Computed properties of LiLuSi2O6 (R-3)

LiLuSi2O6 was built from LiLuC2O6 (R-3; itself a constructed crystal) by replacing C by Si.

Method
The geometry is from r2SCAN (our DFT code, 500 eV cutoff) under symmetry constraints. Single-point runs followed with the hybrid HSE06 (VASP). Values from PBEsol (our DFT code) follow a separate relaxation.

Computing times, on virtual CPUs of a shared AMD EPYC server
Method | k-points | One run
r2SCAN (our DFT code) | 6×6×6 | 31 s on 1 CPU
PBEsol (our DFT code) | 6×6×6 | 20 s on 1 CPU
r2SCAN+D3(BJ)-ATM (our DFT code) | 6×6×6 | 16 s on 1 CPU
OFR2 (VASP) | 6×6×6 | not given
HSE06 (VASP) | 4×4×4 | not given
HSE06+BSE (VASP) | 5×5×5 | not given
One run is the wall time to compute the 10-atom cell from scratch, at fixed geometry with those k-points, plus any analysis of its bands, orbitals and charges, which differs between methods. The time of a method with +BSE in its name includes its semilocal bands and screening, but not the run whose gap it borrows.

An atom moved by 1.1 Å as the cell relaxed, so its bonds may not be those that it was built with.

Properties
Property | Method and value
Band gap (eV) | r2SCAN gives 5.24, HSE06 gives 6.48, PBEsol gives 4.65
Formation energy (eV/atom) | r2SCAN gives −2.985, PBEsol gives −2.855
Volume per atom (Å³) | r2SCAN gives 10.32, PBEsol gives 10.35
Mean static permittivity | r2SCAN gives 10.7, PBEsol gives 11.2
Bulk modulus (GPa) | PBEsol gives 150
Harmonic-mean electron mass (m_e) | r2SCAN gives 0.619, PBEsol gives 0.584

In r2SCAN the gap is indirect; the valence edge is mainly O p; the conduction edge is mainly Lu d and Lu s.

Stability
At 0 K, r2SCAN finds no imaginary vibration at the zone centre.

Structure
The crystal is trigonal (R-3). Its primitive cell in extended XYZ format, in Å:
10
Lattice="-5.303 -1.3685 2.3703 -5.303 2.7369 0 -5.303 -1.3685 -2.3703" pbc="T T T"
Li 0 0 0
Si -10.771 0 0
Si -5.138 0 0
O -6.296 0.142 -1.467
O -9.613 -0.142 1.467
O -6.296 1.2 0.856
O -9.613 -1.2 -0.856
O -6.296 -1.342 0.611
O -9.613 1.342 -0.611
Lu -7.955 0 0

Li has 6 O at 2.02 Å; Lu has 6 O at 2.22 and 2 Si at 2.82 Å.